Relaxed structures: P63/mmc Ti3Al(0001) on P4/nmm NdOCl(001)

3 cells of Ti3Al(0001) on 5 of NdOCl(001), with [11-20] along [110]; the film is strained by −0.7% and −4.4% in the plane and +1.4% along its normal. The learned potential PET-MAD placed the film on the substrate, for up to three pairs of terminations. DFT then relaxed up to 6 Å on each side of the interface, with the rest of the substrate held and the rest of the film rigid, and the same atoms of each slab alone.

The interface (15 Al, 30 Cl, 30 Nd, 30 O and 45 Ti atoms), relaxed in r2SCAN+rVV10:
150
Lattice="4.0312 4.0312 0 -12.0936 8.0624 0 0 0 44.8" pbc="T T F"
Cl -6.047 4.033 7.085
Cl -2.016 4.033 7.085
Cl 2.015 4.033 7.085
Cl -10.078 8.064 7.085
Cl -6.047 8.064 7.085
Nd 0.002 2.016 8.523
Nd -8.06 6.047 8.523
Nd -4.029 6.047 8.523
Nd 0.002 6.047 8.523
Nd -8.06 10.078 8.523
O -2.011 2.016 9.766
O -4.026 4.032 9.768
O 0.005 4.032 9.768
O -6.042 6.048 9.766
O -2.011 6.048 9.766
O -12.089 8.064 9.768
O -8.057 8.064 9.768
O -4.026 8.064 9.768
O -10.073 10.079 9.766
O -6.042 10.079 9.766
Nd -6.044 4.033 11.005
Nd -2.013 4.033 11.005
Nd 2.018 4.033 11.005
Nd -10.075 8.064 11.005
Nd -6.044 8.064 11.005
Cl 0 2.016 12.397
Cl -8.062 6.047 12.397
Cl -4.031 6.047 12.397
Cl 0 6.047 12.397
Cl -8.062 10.078 12.397
Cl -6.047 4.031 14.13
Cl -2.016 4.031 14.13
Cl 2.016 4.031 14.13
Cl -10.078 8.062 14.13
Cl -6.047 8.062 14.13
Nd 0 2.016 15.46
Nd -8.062 6.047 15.46
Nd -4.031 6.047 15.46
Nd 0 6.047 15.46
Nd -8.062 10.078 15.46
O 0 0 16.646
O -2.016 2.016 16.646
O 2.016 2.016 16.646
O -4.031 4.031 16.646
O 0 4.031 16.646
O -6.047 6.047 16.646
O -2.016 6.047 16.646
O -8.062 8.062 16.646
O -4.031 8.062 16.646
O -6.047 10.078 16.646
Nd -6.047 4.031 17.832
Nd -2.016 4.031 17.832
Nd 2.016 4.031 17.832
Nd -10.078 8.062 17.832
Nd -6.047 8.062 17.832
Cl 0 2.016 19.163
Cl -8.062 6.047 19.163
Cl -4.031 6.047 19.163
Cl 0 6.047 19.163
Cl -8.062 10.078 19.163
Cl -6.047 4.031 20.895
Cl -2.016 4.031 20.895
Cl 2.016 4.031 20.895
Cl -10.078 8.062 20.895
Cl -6.047 8.062 20.895
Nd 0.002 2.013 22.235
Nd -8.055 6.038 22.198
Nd -4.031 6.046 22.226
Nd -8.072 10.087 22.203
Nd 0.002 6.044 22.272
O -8.063 8.062 23.337
O -6.048 10.078 23.337
O -1.989 2.017 23.445
O -0.001 4.004 23.445
O -4.026 4.055 23.439
O -6.047 6.031 23.438
O -2.04 6.042 23.439
O -4.016 8.061 23.438
O 2.016 2.029 23.451
O 4.017 4.03 23.45
Nd -6.05 4.034 24.626
Nd -2.015 4.031 24.641
Nd 2.019 4.027 24.644
Nd -10.07 8.054 24.555
Nd -6.051 8.065 24.553
Cl -0.002 6.05 25.64
Cl -8.3 6.283 25.878
Cl -7.807 9.822 25.895
Cl -4.168 6.178 26.143
Cl 0.125 1.885 26.169
Ti -8.034 8.068 27.922
Ti -6.057 10.045 27.923
Ti -0.03 6.069 28.028
Ti -1.347 1.352 28.215
Ti 0.658 3.359 28.214
Al -2.034 4.043 28.217
Ti -4.728 4.621 28.193
Al -7.341 5.319 28.197
Ti -2.612 6.737 28.193
Al -8.821 10.831 28.224
Ti -5.385 7.394 28.28
Ti -10.747 8.727 28.271
Ti -8.596 6.575 30.313
Al -6.557 8.567 30.432
Al 0.175 1.836 30.493
Ti -2.514 2.565 30.481
Ti 2.167 3.876 30.506
Ti -0.557 4.524 30.481
Ti -3.216 5.226 30.46
Ti -5.919 5.851 30.474
Al -1.157 7.199 30.488
Ti -3.843 7.928 30.473
Ti -9.212 9.269 30.458
Ti -7.26 11.223 30.457
Ti -1.33 1.389 32.812
Ti 0.621 3.347 32.812
Al -2.065 4.072 32.81
Ti -4.754 4.691 32.812
Al -7.44 5.416 32.81
Ti -0.033 6.072 32.81
Ti -2.674 6.763 32.812
Ti -5.408 7.416 32.81
Ti -8.049 8.107 32.812
Ti -10.783 8.76 32.81
Ti -6.098 10.065 32.812
Al -8.783 10.791 32.81
Al 0.176 1.836 35.129
Al -1.167 7.211 35.129
Al -6.542 8.554 35.129
Ti -2.51 2.561 35.171
Ti 2.166 3.88 35.18
Ti -0.551 4.521 35.171
Ti -3.208 5.223 35.18
Ti -5.926 5.865 35.171
Ti -8.583 6.567 35.18
Ti -3.854 7.936 35.171
Ti -9.229 9.279 35.171
Ti -7.269 11.24 35.171
Ti -1.289 1.393 37.443
Ti 0.61 3.291 37.447
Ti -4.765 4.635 37.447
Ti -0.071 6.106 37.434
Ti -2.633 6.768 37.443
Ti -5.446 7.449 37.434
Ti -8.008 8.112 37.443
Ti -10.821 8.793 37.434
Ti -6.109 10.01 37.447
Al -2.057 4.06 37.538
Al -7.432 5.404 37.538
Al -8.775 10.779 37.538

The strained slab of P63/mmc Ti3Al(0001) alone (15 Al and 45 Ti atoms), relaxed in r2SCAN+rVV10:
60
Lattice="4.0312 4.0312 0 -12.0936 8.0624 0 0 0 23.04" pbc="T T F"
Al -2.05 4.055 6.796
Al -7.425 5.399 6.797
Al -8.769 10.774 6.796
Ti -1.301 1.39 6.875
Ti 0.615 3.305 6.875
Ti -4.759 4.649 6.874
Ti -2.646 6.765 6.875
Ti -8.02 8.109 6.875
Ti -6.103 10.025 6.874
Ti -0.007 6.045 6.952
Ti -5.382 7.388 6.953
Ti -10.757 8.731 6.953
Ti 2.159 3.876 9.143
Ti -3.215 5.22 9.143
Ti -8.591 6.564 9.143
Al 0.18 1.826 9.19
Ti -2.497 2.566 9.159
Ti -0.561 4.503 9.159
Ti -5.936 5.847 9.159
Al -1.164 7.201 9.189
Ti -3.841 7.941 9.159
Al -6.539 8.545 9.189
Ti -9.216 9.284 9.159
Ti -7.28 11.221 9.159
Ti -1.325 1.38 11.521
Ti 0.626 3.338 11.521
Al -2.06 4.063 11.519
Ti -4.749 4.682 11.521
Al -7.435 5.407 11.519
Ti -0.028 6.064 11.519
Ti -2.669 6.755 11.521
Ti -5.403 7.407 11.519
Ti -8.044 8.098 11.521
Ti -10.778 8.751 11.519
Ti -6.093 10.057 11.521
Al -8.778 10.782 11.519
Al 0.181 1.827 13.838
Al -1.162 7.202 13.838
Al -6.537 8.546 13.838
Ti -2.505 2.552 13.88
Ti 2.171 3.871 13.889
Ti -0.546 4.512 13.88
Ti -3.203 5.215 13.889
Ti -5.921 5.856 13.88
Ti -8.578 6.558 13.889
Ti -3.849 7.927 13.88
Ti -9.224 9.27 13.88
Ti -7.264 11.231 13.88
Ti -0.066 6.097 16.143
Ti -5.441 7.44 16.143
Ti -10.816 8.784 16.143
Ti -1.284 1.385 16.152
Ti 0.615 3.283 16.156
Al -2.052 4.051 16.247
Ti -4.76 4.626 16.156
Al -7.427 5.395 16.247
Ti -2.628 6.76 16.152
Ti -8.003 8.103 16.152
Ti -6.104 10.001 16.156
Al -8.77 10.77 16.247
